Relaxed structures from a DFT study of an adlayer of NH2 on Si-terminated ZrSi2(021) (axes c < a < b)

They can include metastable forms and reference structures, such as a clean host or a free molecule. Learned potentials proposed many of the starting structures, and made any amorphous part.

A slab (H2NSi36Zr18), relaxed in rev-vdW-DF2 with the first 30 atoms held:
57
Lattice="9.9472 0 0 -3.7619 9.2084 0 0 0 25" pbc="T T F"
Si 2.498 0.55 6
Si 4.559 3.619 6
Si 6.621 6.689 6
Si 7.399 1.712 6.352
Si -0.487 4.781 6.352
Si 1.575 7.851 6.352
Zr 9.669 0.187 7.045
Zr 1.783 3.256 7.045
Zr 3.845 6.326 7.045
Zr 4.782 1.242 7.301
Zr 6.844 4.311 7.301
Zr -1.041 7.381 7.301
Si -0.833 2.787 7.994
Si 1.229 5.856 7.994
Si 3.291 8.926 7.994
Si 2.007 0.879 8.345
Si 4.068 3.949 8.345
Si 6.13 7.018 8.345
Si 5.917 2.707 9.291
Si -1.969 5.777 9.291
Si 0.093 8.846 9.291
Si 8.756 0.8 9.642
Si 0.871 3.869 9.642
Si 2.932 6.939 9.642
Zr 3.141 2.345 10.335
Zr 5.202 5.414 10.335
Zr -2.683 8.484 10.335
Zr 6.14 0.33 10.591
Zr 8.202 3.4 10.591
Zr 0.316 6.469 10.591
Si 0.518 1.896 11.274
Si 2.565 4.943 11.274
Si 4.627 8.028 11.257
Si -2.452 6.102 11.646
Si 5.403 3.042 11.659
Si -0.411 9.194 11.659
Si 7.242 1.813 12.586
Si -0.64 4.885 12.596
Si 1.423 7.958 12.587
Si 2.289 2.917 13.029
Si 4.303 5.973 12.98
Si -3.54 9.105 12.98
Zr 4.586 1.374 13.647
Zr 6.633 4.425 13.627
Zr -1.226 7.534 13.628
Zr -0.374 2.486 13.859
Zr 1.681 5.546 13.86
Zr 3.751 8.617 13.884
Si 6.059 7.066 14.346
Si 1.834 0.986 14.558
Si 3.905 4.069 14.557
Si 7.046 1.963 14.925
Si -0.848 5.024 14.937
Si 1.21 8.082 14.925
N 5.022 7.761 15.68
H 4.544 7.071 16.269
H 5.479 8.461 16.274

A slab (H2NSi36Zr18), relaxed in rev-vdW-DF2 with the first 30 atoms held:
57
Lattice="9.9472 0 0 -3.7619 9.2084 0 0 0 25" pbc="T T F"
Si 2.498 0.55 6
Si 4.559 3.619 6
Si 6.621 6.689 6
Si 7.399 1.712 6.352
Si -0.487 4.781 6.352
Si 1.575 7.851 6.352
Zr 9.669 0.187 7.045
Zr 1.783 3.256 7.045
Zr 3.845 6.326 7.045
Zr 4.782 1.242 7.301
Zr 6.844 4.311 7.301
Zr -1.041 7.381 7.301
Si -0.833 2.787 7.994
Si 1.229 5.856 7.994
Si 3.291 8.926 7.994
Si 2.007 0.879 8.345
Si 4.068 3.949 8.345
Si 6.13 7.018 8.345
Si 5.917 2.707 9.291
Si -1.969 5.777 9.291
Si 0.093 8.846 9.291
Si 8.756 0.8 9.642
Si 0.871 3.869 9.642
Si 2.932 6.939 9.642
Zr 3.141 2.345 10.335
Zr 5.202 5.414 10.335
Zr -2.683 8.484 10.335
Zr 6.14 0.33 10.591
Zr 8.202 3.4 10.591
Zr 0.316 6.469 10.591
Si 0.515 1.882 11.269
Si 2.574 4.97 11.274
Si 4.653 8.029 11.308
Si 5.397 3.048 11.648
Si -2.48 6.139 11.665
Si -0.443 9.19 11.677
Si 7.222 1.816 12.581
Si -0.677 4.916 12.603
Si 1.376 7.978 12.603
Si 4.225 5.967 12.948
Si 2.255 2.987 12.96
Si -3.572 9.09 12.984
Zr 4.544 1.411 13.643
Zr 6.589 4.459 13.613
Zr -1.3 7.546 13.734
Zr -0.404 2.498 13.851
Zr 1.636 5.573 13.877
Zr 3.712 8.627 13.859
Si 1.856 1.128 14.47
Si 3.868 4.1 14.535
Si 5.973 7.138 14.482
Si 7.014 1.956 14.911
Si -0.903 4.989 14.94
Si 1.204 8.116 14.949
N -2.709 7.612 15.732
H -2.861 8.507 16.215
H -2.478 6.887 16.417

A slab (H8N4Si36Zr18), relaxed in rev-vdW-DF2 with the first 30 atoms held:
66
Lattice="9.9472 0 0 -3.7619 9.2084 0 0 0 25" pbc="T T F"
Si 2.498 0.55 6
Si 4.559 3.619 6
Si 6.621 6.689 6
Si 7.399 1.712 6.352
Si -0.487 4.781 6.352
Si 1.575 7.851 6.352
Zr 9.669 0.187 7.045
Zr 1.783 3.256 7.045
Zr 3.845 6.326 7.045
Zr 4.782 1.242 7.301
Zr 6.844 4.311 7.301
Zr -1.041 7.381 7.301
Si -0.833 2.787 7.994
Si 1.229 5.856 7.994
Si 3.291 8.926 7.994
Si 2.007 0.879 8.345
Si 4.068 3.949 8.345
Si 6.13 7.018 8.345
Si 5.917 2.707 9.291
Si -1.969 5.777 9.291
Si 0.093 8.846 9.291
Si 8.756 0.8 9.642
Si 0.871 3.869 9.642
Si 2.932 6.939 9.642
Zr 3.141 2.345 10.335
Zr 5.202 5.414 10.335
Zr -2.683 8.484 10.335
Zr 6.14 0.33 10.591
Zr 8.202 3.4 10.591
Zr 0.316 6.469 10.591
Si 0.501 1.897 11.249
Si 2.558 4.956 11.23
Si 4.625 8.027 11.236
Si 5.472 3.003 11.64
Si -2.418 6.097 11.646
Si -0.375 9.144 11.65
Si 7.317 1.771 12.589
Si -0.585 4.872 12.606
Si 1.469 7.912 12.576
Si 4.332 5.973 12.945
Si 2.285 2.904 12.977
Si -3.531 9.062 12.975
Zr 4.65 1.323 13.632
Zr 6.695 4.394 13.594
Zr -1.19 7.466 13.686
Zr 1.735 5.503 13.837
Zr 3.795 8.587 13.831
Zr -0.342 2.455 13.894
Si 4.061 3.946 14.341
Si 6.067 6.993 14.319
Si 1.994 0.894 14.377
Si 7.044 1.926 14.94
Si 1.304 8.049 14.919
Si -0.758 4.988 14.997
N 0.929 1.593 15.721
N 3.021 4.665 15.686
N 5.057 7.748 15.68
N -1.266 6.456 15.973
H 5.5 8.473 16.245
H 0.48 0.917 16.341
H 1.367 2.295 16.321
H 2.57 3.995 16.312
H 3.472 5.365 16.276
H 4.572 7.116 16.32
H -2.169 6.388 16.453
H -0.543 6.821 16.605

A slab (H8N4Si36Zr18), relaxed in rev-vdW-DF2 with the first 30 atoms held:
66
Lattice="9.9472 0 0 -3.7619 9.2084 0 0 0 25" pbc="T T F"
Si 2.498 0.55 6
Si 4.559 3.619 6
Si 6.621 6.689 6
Si 7.399 1.712 6.352
Si -0.487 4.781 6.352
Si 1.575 7.851 6.352
Zr 9.669 0.187 7.045
Zr 1.783 3.256 7.045
Zr 3.845 6.326 7.045
Zr 4.782 1.242 7.301
Zr 6.844 4.311 7.301
Zr -1.041 7.381 7.301
Si -0.833 2.787 7.994
Si 1.229 5.856 7.994
Si 3.291 8.926 7.994
Si 2.007 0.879 8.345
Si 4.068 3.949 8.345
Si 6.13 7.018 8.345
Si 5.917 2.707 9.291
Si -1.969 5.777 9.291
Si 0.093 8.846 9.291
Si 8.756 0.8 9.642
Si 0.871 3.869 9.642
Si 2.932 6.939 9.642
Zr 3.141 2.345 10.335
Zr 5.202 5.414 10.335
Zr -2.683 8.484 10.335
Zr 6.14 0.33 10.591
Zr 8.202 3.4 10.591
Zr 0.316 6.469 10.591
Si 2.554 4.948 11.234
Si 4.625 8.043 11.226
Si 0.497 1.882 11.26
Si 5.451 2.992 11.647
Si -2.412 6.127 11.615
Si -0.41 9.186 11.646
Si -0.626 4.858 12.59
Si 1.434 7.942 12.561
Si 7.221 1.809 12.777
Si 4.297 6.042 12.928
Si 2.248 2.872 12.967
Si -3.505 9.106 12.982
Zr 6.627 4.527 13.56
Zr -1.191 7.52 13.636
Zr 4.553 1.329 13.671
Zr 1.683 5.521 13.841
Zr 3.777 8.561 13.799
Zr -0.349 2.484 13.885
Si 3.999 4.02 14.261
Si 6.08 7.085 14.309
Si 1.852 0.962 14.568
Si -0.893 5.023 14.929
Si 1.288 8.038 14.893
Si 6.743 2.596 15.255
N 2.929 4.562 15.653
N 5.131 7.913 15.679
N 8.275 1.878 15.895
N 5.33 1.785 16.02
H 2.389 3.81 16.098
H 5.778 8.562 16.144
H 8.259 0.906 16.22
H 3.31 5.178 16.373
H 4.738 7.289 16.389
H 5.448 0.895 16.514
H 4.705 2.406 16.543
H 8.696 2.458 16.631

A slab (H8N4Si36Zr18), relaxed in rev-vdW-DF2 with the first 30 atoms held:
66
Lattice="9.9472 0 0 -3.7619 9.2084 0 0 0 25" pbc="T T F"
Si 2.498 0.55 6
Si 4.559 3.619 6
Si 6.621 6.689 6
Si 7.399 1.712 6.352
Si -0.487 4.781 6.352
Si 1.575 7.851 6.352
Zr 9.669 0.187 7.045
Zr 1.783 3.256 7.045
Zr 3.845 6.326 7.045
Zr 4.782 1.242 7.301
Zr 6.844 4.311 7.301
Zr -1.041 7.381 7.301
Si -0.833 2.787 7.994
Si 1.229 5.856 7.994
Si 3.291 8.926 7.994
Si 2.007 0.879 8.345
Si 4.068 3.949 8.345
Si 6.13 7.018 8.345
Si 5.917 2.707 9.291
Si -1.969 5.777 9.291
Si 0.093 8.846 9.291
Si 8.756 0.8 9.642
Si 0.871 3.869 9.642
Si 2.932 6.939 9.642
Zr 3.141 2.345 10.335
Zr 5.202 5.414 10.335
Zr -2.683 8.484 10.335
Zr 6.14 0.33 10.591
Zr 8.202 3.4 10.591
Zr 0.316 6.469 10.591
Si 2.559 4.962 11.243
Si 4.614 8.024 11.238
Si 0.49 1.883 11.264
Si 5.481 3.001 11.636
Si -2.408 6.092 11.623
Si -0.366 9.141 11.626
Si 7.341 1.768 12.622
Si -0.589 4.828 12.6
Si 1.47 7.908 12.567
Si 2.274 2.924 12.949
Si 4.317 6.006 12.951
Si -3.545 9.074 12.978
Zr 4.611 1.331 13.574
Zr 6.667 4.474 13.57
Zr -1.184 7.471 13.612
Zr 3.76 8.575 13.806
Zr 1.702 5.535 13.854
Zr -0.332 2.461 13.981
Si 2.025 0.873 14.306
Si 4.027 3.973 14.334
Si 6.081 7.046 14.328
Si -0.869 5.028 14.941
Si 1.245 8.094 14.913
Si 6.744 2.198 14.97
N 1.164 1.665 15.719
N 2.995 4.705 15.685
N 5.071 7.816 15.701
N 8.242 1.787 15.898
H 1.78 2.294 16.237
H 8.273 0.863 16.34
H 2.514 4.072 16.327
H 3.458 5.412 16.259
H 4.595 7.154 16.319
H 5.676 8.383 16.302
H 0.756 1.027 16.406
H 8.504 2.507 16.581

A slab (H8N4Si36Zr18), relaxed in rev-vdW-DF2 with the first 30 atoms held:
66
Lattice="9.9472 0 0 -3.7619 9.2084 0 0 0 25" pbc="T T F"
Si 2.498 0.55 6
Si 4.559 3.619 6
Si 6.621 6.689 6
Si 7.399 1.712 6.352
Si -0.487 4.781 6.352
Si 1.575 7.851 6.352
Zr 9.669 0.187 7.045
Zr 1.783 3.256 7.045
Zr 3.845 6.326 7.045
Zr 4.782 1.242 7.301
Zr 6.844 4.311 7.301
Zr -1.041 7.381 7.301
Si -0.833 2.787 7.994
Si 1.229 5.856 7.994
Si 3.291 8.926 7.994
Si 2.007 0.879 8.345
Si 4.068 3.949 8.345
Si 6.13 7.018 8.345
Si 5.917 2.707 9.291
Si -1.969 5.777 9.291
Si 0.093 8.846 9.291
Si 8.756 0.8 9.642
Si 0.871 3.869 9.642
Si 2.932 6.939 9.642
Zr 3.141 2.345 10.335
Zr 5.202 5.414 10.335
Zr -2.683 8.484 10.335
Zr 6.14 0.33 10.591
Zr 8.202 3.4 10.591
Zr 0.316 6.469 10.591
Si 2.561 4.965 11.241
Si 4.62 8.029 11.241
Si 0.503 1.89 11.254
Si 5.47 3.006 11.643
Si -2.414 6.078 11.643
Si -0.36 9.151 11.641
Si 7.313 1.77 12.586
Si -0.573 4.838 12.586
Si 1.46 7.928 12.594
Si 2.29 2.911 12.979
Si 4.351 5.987 12.965
Si -3.529 9.058 12.979
Zr 4.65 1.344 13.6
Zr 6.711 4.402 13.629
Zr -1.185 7.466 13.599
Zr -0.334 2.452 13.879
Zr 1.731 5.546 13.862
Zr 3.768 8.578 13.863
Si 2.022 0.87 14.387
Si 4.052 3.962 14.357
Si 6.113 7.03 14.357
Si 7.059 1.923 14.933
Si -0.81 5.017 14.933
Si 1.359 7.996 15.076
N 0.941 1.601 15.707
N 2.999 4.676 15.697
N 5.059 7.741 15.698
H 0.469 0.937 16.324
H 1.379 2.3 16.31
H 2.524 4.007 16.306
H 3.441 5.367 16.307
H 4.601 7.075 16.323
H 5.5 8.446 16.291
N 0.931 8.281 16.766
H 4.79 0.02 17.135
H 0.093 7.829 17.134

A slab (H12N6Si36Zr18), relaxed in rev-vdW-DF2 with the first 30 atoms held:
72
Lattice="9.9472 0 0 -3.7619 9.2084 0 0 0 25" pbc="T T F"
Si 2.498 0.55 6
Si 4.559 3.619 6
Si 6.621 6.689 6
Si 7.399 1.712 6.352
Si -0.487 4.781 6.352
Si 1.575 7.851 6.352
Zr 9.669 0.187 7.045
Zr 1.783 3.256 7.045
Zr 3.845 6.326 7.045
Zr 4.782 1.242 7.301
Zr 6.844 4.311 7.301
Zr -1.041 7.381 7.301
Si -0.833 2.787 7.994
Si 1.229 5.856 7.994
Si 3.291 8.926 7.994
Si 2.007 0.879 8.345
Si 4.068 3.949 8.345
Si 6.13 7.018 8.345
Si 5.917 2.707 9.291
Si -1.969 5.777 9.291
Si 0.093 8.846 9.291
Si 8.756 0.8 9.642
Si 0.871 3.869 9.642
Si 2.932 6.939 9.642
Zr 3.141 2.345 10.335
Zr 5.202 5.414 10.335
Zr -2.683 8.484 10.335
Zr 6.14 0.33 10.591
Zr 8.202 3.4 10.591
Zr 0.316 6.469 10.591
Si 2.552 4.953 11.213
Si 4.621 8.037 11.21
Si 0.487 1.889 11.259
Si 5.476 2.986 11.63
Si -2.395 6.118 11.613
Si -0.382 9.156 11.649
Si -0.596 4.846 12.604
Si 1.452 7.923 12.574
Si 7.263 1.81 12.775
Si 4.301 6.027 12.892
Si 2.26 2.903 12.957
Si -3.545 9.073 12.98
Zr 6.639 4.487 13.531
Zr 4.611 1.341 13.645
Zr -1.187 7.45 13.674
Zr 1.715 5.512 13.787
Zr 3.783 8.55 13.779
Zr -0.321 2.447 13.979
Si 4.022 4.018 14.23
Si 2.01 0.863 14.319
Si 6.051 7.025 14.276
Si 1.34 8.02 14.921
Si -0.798 4.976 14.983
Si 6.617 2.664 15.327
N 1.102 1.6 15.749
N 3.033 4.649 15.651
N 5.065 7.785 15.678
N 8.099 1.784 15.886
N 5.196 1.807 16.04
N -1.3 6.442 15.964
H 7.975 0.802 16.168
H 2.467 4.006 16.206
H 1.657 2.253 16.307
H 3.477 5.313 16.289
H 4.601 7.125 16.309
H 5.651 8.391 16.258
H 0.704 0.921 16.402
H -2.207 6.364 16.436
H 5.316 0.908 16.52
H 4.539 2.405 16.547
H -0.578 6.813 16.592
H 8.559 2.278 16.659

A slab (H12N6Si36Zr18), relaxed in rev-vdW-DF2 with the first 30 atoms held:
72
Lattice="9.9472 0 0 -3.7619 9.2084 0 0 0 25" pbc="T T F"
Si 2.498 0.55 6
Si 4.559 3.619 6
Si 6.621 6.689 6
Si 7.399 1.712 6.352
Si -0.487 4.781 6.352
Si 1.575 7.851 6.352
Zr 9.669 0.187 7.045
Zr 1.783 3.256 7.045
Zr 3.845 6.326 7.045
Zr 4.782 1.242 7.301
Zr 6.844 4.311 7.301
Zr -1.041 7.381 7.301
Si -0.833 2.787 7.994
Si 1.229 5.856 7.994
Si 3.291 8.926 7.994
Si 2.007 0.879 8.345
Si 4.068 3.949 8.345
Si 6.13 7.018 8.345
Si 5.917 2.707 9.291
Si -1.969 5.777 9.291
Si 0.093 8.846 9.291
Si 8.756 0.8 9.642
Si 0.871 3.869 9.642
Si 2.932 6.939 9.642
Zr 3.141 2.345 10.335
Zr 5.202 5.414 10.335
Zr -2.683 8.484 10.335
Zr 6.14 0.33 10.591
Zr 8.202 3.4 10.591
Zr 0.316 6.469 10.591
Si 0.499 1.891 11.228
Si 2.56 4.96 11.228
Si 4.622 8.03 11.228
Si 5.464 3.012 11.655
Si -2.422 6.081 11.655
Si -0.36 9.151 11.654
Si 7.318 1.783 12.59
Si -0.568 4.853 12.59
Si 1.494 7.922 12.59
Si 2.279 2.891 12.959
Si 4.34 5.96 12.959
Si -3.545 9.03 12.959
Zr 4.638 1.296 13.656
Zr 6.699 4.365 13.656
Zr -1.186 7.435 13.656
Zr -0.323 2.428 13.851
Zr 1.739 5.498 13.851
Zr 3.801 8.567 13.851
Si 1.961 0.854 14.306
Si 4.023 3.923 14.306
Si 6.085 6.993 14.306
Si 7.16 1.895 14.973
Si -0.725 4.965 14.973
Si 1.336 8.034 14.973
N 0.973 1.585 15.694
N 3.035 4.654 15.694
N 5.096 7.724 15.694
N 4.56 0.288 15.969
N 6.622 3.357 15.969
N -1.263 6.427 15.969
H 1.41 2.34 16.225
H 3.473 5.409 16.224
H 5.534 8.479 16.224
H 3.639 0.223 16.417
H 0.545 0.945 16.364
H 5.701 3.292 16.417
H 2.607 4.015 16.365
H -2.185 6.362 16.417
H 4.669 7.083 16.365
H 5.266 0.604 16.644
H 7.327 3.673 16.645
H -0.558 6.743 16.645

A slab (H12N6Si36Zr18), relaxed in rev-vdW-DF2 with the first 30 atoms held:
72
Lattice="9.9472 0 0 -3.7619 9.2084 0 0 0 25" pbc="T T F"
Si 2.498 0.55 6
Si 4.559 3.619 6
Si 6.621 6.689 6
Si 7.399 1.712 6.352
Si -0.487 4.781 6.352
Si 1.575 7.851 6.352
Zr 9.669 0.187 7.045
Zr 1.783 3.256 7.045
Zr 3.845 6.326 7.045
Zr 4.782 1.242 7.301
Zr 6.844 4.311 7.301
Zr -1.041 7.381 7.301
Si -0.833 2.787 7.994
Si 1.229 5.856 7.994
Si 3.291 8.926 7.994
Si 2.007 0.879 8.345
Si 4.068 3.949 8.345
Si 6.13 7.018 8.345
Si 5.917 2.707 9.291
Si -1.969 5.777 9.291
Si 0.093 8.846 9.291
Si 8.756 0.8 9.642
Si 0.871 3.869 9.642
Si 2.932 6.939 9.642
Zr 3.141 2.345 10.335
Zr 5.202 5.414 10.335
Zr -2.683 8.484 10.335
Zr 6.14 0.33 10.591
Zr 8.202 3.4 10.591
Zr 0.316 6.469 10.591
Si 2.553 4.955 11.214
Si 4.625 8.032 11.209
Si 0.484 1.891 11.254
Si 5.49 3.011 11.632
Si -2.414 6.1 11.64
Si -0.376 9.139 11.627
Si -0.594 4.849 12.605
Si 1.469 7.921 12.572
Si 7.279 1.811 12.725
Si 2.234 2.897 12.948
Si 4.316 5.997 12.909
Si -3.526 9.096 12.98
Zr 4.618 1.346 13.612
Zr 6.657 4.468 13.605
Zr -1.167 7.472 13.676
Zr 1.717 5.509 13.789
Zr 3.8 8.542 13.758
Zr -0.36 2.45 13.997
Si 3.988 3.953 14.241
Si 6.076 7.044 14.238
Si 2.02 0.888 14.354
Si 1.348 8.085 14.925
Si -0.73 5.015 14.988
Si 6.389 2.215 15.321
N 3.07 4.703 15.654
N 5.115 7.772 15.678
N 1.076 1.639 15.753
N 8.06 1.678 15.841
N 6.445 3.886 16.036
N -1.259 6.497 15.957
H 8.079 0.682 16.097
H 3.456 5.524 16.125
H 1.626 2.322 16.277
H 4.658 7.116 16.318
H 5.724 8.363 16.251
H 0.71 0.971 16.438
H 2.647 4.099 16.361
H -2.174 6.471 16.419
H 5.575 4.183 16.484
H 8.442 2.198 16.638
H 7.249 4.156 16.609
H -0.543 6.891 16.578

A slab (H12N6Si36Zr18), relaxed in rev-vdW-DF2 with the first 30 atoms held:
72
Lattice="9.9472 0 0 -3.7619 9.2084 0 0 0 25" pbc="T T F"
Si 2.498 0.55 6
Si 4.559 3.619 6
Si 6.621 6.689 6
Si 7.399 1.712 6.352
Si -0.487 4.781 6.352
Si 1.575 7.851 6.352
Zr 9.669 0.187 7.045
Zr 1.783 3.256 7.045
Zr 3.845 6.326 7.045
Zr 4.782 1.242 7.301
Zr 6.844 4.311 7.301
Zr -1.041 7.381 7.301
Si -0.833 2.787 7.994
Si 1.229 5.856 7.994
Si 3.291 8.926 7.994
Si 2.007 0.879 8.345
Si 4.068 3.949 8.345
Si 6.13 7.018 8.345
Si 5.917 2.707 9.291
Si -1.969 5.777 9.291
Si 0.093 8.846 9.291
Si 8.756 0.8 9.642
Si 0.871 3.869 9.642
Si 2.932 6.939 9.642
Zr 3.141 2.345 10.335
Zr 5.202 5.414 10.335
Zr -2.683 8.484 10.335
Zr 6.14 0.33 10.591
Zr 8.202 3.4 10.591
Zr 0.316 6.469 10.591
Si 2.556 4.946 11.211
Si 4.639 8.06 11.245
Si 0.511 1.897 11.258
Si 5.461 3.018 11.645
Si -2.438 6.095 11.646
Si -0.377 9.16 11.666
Si 7.294 1.798 12.604
Si -0.61 4.87 12.593
Si 1.462 7.92 12.574
Si 4.304 6.011 12.91
Si -3.597 9.057 12.942
Si 2.261 2.796 13.01
Zr 6.667 4.396 13.643
Zr 4.647 1.328 13.652
Zr -1.228 7.473 13.692
Zr 1.717 5.487 13.763
Zr -0.356 2.452 13.874
Zr 3.755 8.608 13.891
Si 3.997 3.989 14.211
Si 6.032 7.005 14.3
Si 2.007 0.811 14.692
Si 1.268 7.978 14.91
Si 7.097 1.956 14.995
Si -0.726 4.979 14.973
N 2.998 4.616 15.639
N 3.434 1.385 15.748
N 5.016 7.677 15.705
N 0.651 1.444 15.767
H -0.101 0.81 16.039
N 6.589 3.434 15.975
N -1.294 6.41 15.969
H 2.342 3.999 16.123
H 4.468 6.987 16.224
H 3.384 2.271 16.261
H 3.401 5.261 16.32
H 3.779 0.647 16.371
H 5.675 3.384 16.438
H -2.211 6.34 16.419
H 5.516 8.241 16.396
H 0.921 1.998 16.581
H 7.302 3.756 16.639
H -0.596 6.801 16.613

A slab (H16N8Si36Zr18), relaxed in rev-vdW-DF2 with the first 30 atoms held:
78
Lattice="9.9472 0 0 -3.7619 9.2084 0 0 0 25" pbc="T T F"
Si 2.498 0.55 6
Si 4.559 3.619 6
Si 6.621 6.689 6
Si 7.399 1.712 6.352
Si -0.487 4.781 6.352
Si 1.575 7.851 6.352
Zr 9.669 0.187 7.045
Zr 1.783 3.256 7.045
Zr 3.845 6.326 7.045
Zr 4.782 1.242 7.301
Zr 6.844 4.311 7.301
Zr -1.041 7.381 7.301
Si -0.833 2.787 7.994
Si 1.229 5.856 7.994
Si 3.291 8.926 7.994
Si 2.007 0.879 8.345
Si 4.068 3.949 8.345
Si 6.13 7.018 8.345
Si 5.917 2.707 9.291
Si -1.969 5.777 9.291
Si 0.093 8.846 9.291
Si 8.756 0.8 9.642
Si 0.871 3.869 9.642
Si 2.932 6.939 9.642
Zr 3.141 2.345 10.335
Zr 5.202 5.414 10.335
Zr -2.683 8.484 10.335
Zr 6.14 0.33 10.591
Zr 8.202 3.4 10.591
Zr 0.316 6.469 10.591
Si 2.558 4.959 11.197
Si 4.613 8.033 11.203
Si 0.486 1.892 11.253
Si -2.396 6.095 11.637
Si 5.492 2.987 11.658
Si -0.37 9.151 11.652
Si 1.466 7.914 12.537
Si -0.573 4.835 12.595
Si 7.3 1.784 12.749
Si 4.317 6.021 12.891
Si 2.249 2.879 12.955
Si -3.543 9.096 12.97
Zr 6.67 4.47 13.603
Zr 4.619 1.317 13.675
Zr -1.16 7.452 13.677
Zr 1.748 5.524 13.779
Zr 3.766 8.52 13.784
Zr -0.331 2.457 14.006
Si 4.013 3.992 14.183
Si 6.072 7.058 14.223
Si 2.009 0.844 14.343
Si -0.66 5.002 14.971
Si 1.382 7.967 15.019
Si 6.559 2.383 15.325
N 3.093 4.647 15.646
N 5.134 7.781 15.684
N 1.115 1.624 15.76
N 8.111 1.708 15.906
N -1.299 6.442 15.925
H 8.09 0.696 16.09
N 5.102 1.689 16.079
N 6.572 4.04 16.064
H 3.508 5.4 16.198
H 1.669 2.307 16.281
H 2.584 4.026 16.279
H -2.235 6.385 16.337
H 4.676 7.118 16.317
H 5.758 8.354 16.261
H 0.724 0.976 16.449
H 5.193 0.788 16.59
H 4.513 2.336 16.611
H 5.723 4.312 16.567
H 7.397 4.302 16.609
H -0.621 6.804 16.603
H 8.464 2.17 16.753
N 1.128 8.197 16.832
H 0.2 8.423 17.201
H 1.588 7.524 17.45

A slab (H16N8Si36Zr18), relaxed in rev-vdW-DF2 with the first 30 atoms held:
78
Lattice="9.9472 0 0 -3.7619 9.2084 0 0 0 25" pbc="T T F"
Si 2.498 0.55 6
Si 4.559 3.619 6
Si 6.621 6.689 6
Si 7.399 1.712 6.352
Si -0.487 4.781 6.352
Si 1.575 7.851 6.352
Zr 9.669 0.187 7.045
Zr 1.783 3.256 7.045
Zr 3.845 6.326 7.045
Zr 4.782 1.242 7.301
Zr 6.844 4.311 7.301
Zr -1.041 7.381 7.301
Si -0.833 2.787 7.994
Si 1.229 5.856 7.994
Si 3.291 8.926 7.994
Si 2.007 0.879 8.345
Si 4.068 3.949 8.345
Si 6.13 7.018 8.345
Si 5.917 2.707 9.291
Si -1.969 5.777 9.291
Si 0.093 8.846 9.291
Si 8.756 0.8 9.642
Si 0.871 3.869 9.642
Si 2.932 6.939 9.642
Zr 3.141 2.345 10.335
Zr 5.202 5.414 10.335
Zr -2.683 8.484 10.335
Zr 6.14 0.33 10.591
Zr 8.202 3.4 10.591
Zr 0.316 6.469 10.591
Si 2.554 4.96 11.2
Si 4.619 8.029 11.211
Si 0.48 1.893 11.265
Si 5.498 2.989 11.639
Si -2.413 6.096 11.645
Si -0.363 9.141 11.635
Si -0.59 4.843 12.624
Si 1.467 7.925 12.565
Si 7.258 1.812 12.739
Si 4.331 5.989 12.912
Si 2.231 2.873 12.97
Si -3.523 9.097 12.992
Zr 4.647 1.327 13.645
Zr 6.669 4.438 13.595
Zr -1.169 7.463 13.668
Zr 1.742 5.542 13.789
Zr 3.792 8.533 13.789
Zr -0.377 2.45 14.006
Si 3.987 3.934 14.227
Si 6.078 7.027 14.23
Si 2.036 0.885 14.393
Si -0.68 5.042 15.013
Si 1.418 8.03 15.056
N 3.095 4.708 15.649
N 5.128 7.772 15.673
N 1.038 1.625 15.77
Si 6.137 2.073 15.831
N 7.957 1.677 15.86
N 6.445 3.897 15.95
N -1.282 6.527 15.922
H 8.057 0.681 16.11
H 3.543 5.494 16.124
H 5.742 8.38 16.223
H 1.553 2.337 16.294
H 4.681 7.134 16.337
H 2.682 4.099 16.359
H 5.634 4.341 16.391
H -2.208 6.475 16.358
H 0.682 0.957 16.461
H 7.273 4.147 16.506
H -0.595 6.999 16.545
H 8.432 2.182 16.622
N 1.111 7.911 16.838
H 1.574 7.098 17.255
H 1.409 8.757 17.344
N 5.678 1.607 17.497
H 4.674 1.647 17.683
H 6.178 2.016 18.292

A slab (H16N8Si36Zr18), relaxed in rev-vdW-DF2 with the first 30 atoms held:
78
Lattice="9.9472 0 0 -3.7619 9.2084 0 0 0 25" pbc="T T F"
Si 2.498 0.55 6
Si 4.559 3.619 6
Si 6.621 6.689 6
Si 7.399 1.712 6.352
Si -0.487 4.781 6.352
Si 1.575 7.851 6.352
Zr 9.669 0.187 7.045
Zr 1.783 3.256 7.045
Zr 3.845 6.326 7.045
Zr 4.782 1.242 7.301
Zr 6.844 4.311 7.301
Zr -1.041 7.381 7.301
Si -0.833 2.787 7.994
Si 1.229 5.856 7.994
Si 3.291 8.926 7.994
Si 2.007 0.879 8.345
Si 4.068 3.949 8.345
Si 6.13 7.018 8.345
Si 5.917 2.707 9.291
Si -1.969 5.777 9.291
Si 0.093 8.846 9.291
Si 8.756 0.8 9.642
Si 0.871 3.869 9.642
Si 2.932 6.939 9.642
Zr 3.141 2.345 10.335
Zr 5.202 5.414 10.335
Zr -2.683 8.484 10.335
Zr 6.14 0.33 10.591
Zr 8.202 3.4 10.591
Zr 0.316 6.469 10.591
Si 2.549 4.949 11.188
Si 4.624 8.036 11.199
Si 0.477 1.898 11.257
Si 5.46 2.992 11.642
Si -2.375 6.074 11.63
Si -0.38 9.151 11.643
Si 1.455 7.937 12.576
Si 7.274 1.802 12.72
Si -0.662 4.886 12.761
Si 2.215 2.902 12.943
Si 4.328 6.027 12.877
Si -3.549 9.095 12.987
Zr 6.609 4.457 13.555
Zr 4.575 1.336 13.658
Zr -1.181 7.457 13.702
Zr 1.764 5.524 13.752
Zr 3.785 8.551 13.761
Zr -0.373 2.501 14.012
Si 3.993 3.998 14.188
Si 6.07 7.053 14.237
Si 1.962 0.876 14.358
Si 1.341 8.002 14.928
Si 6.476 2.324 15.315
N 3.126 4.699 15.624
Si -0.177 4.849 15.564
N 5.086 7.761 15.676
N 1.069 1.667 15.753
N 8.033 1.642 15.87
N -1.213 6.368 15.882
N 6.598 3.995 15.979
H 8.015 0.629 16.052
N 5.011 1.699 16.135
H 3.537 5.498 16.109
H 1.53 2.42 16.273
H 2.481 4.227 16.274
H -2.157 6.228 16.258
H 4.608 7.105 16.302
H 5.699 8.331 16.266
H 0.674 1.023 16.443
H 7.501 4.219 16.413
H 5.008 0.76 16.546
H 5.812 4.334 16.54
H -0.702 6.988 16.522
H 8.398 2.101 16.712
H 4.415 2.345 16.659
N 0.622 4.548 17.199
H 0.991 5.387 17.664
H 0.065 4.046 17.897
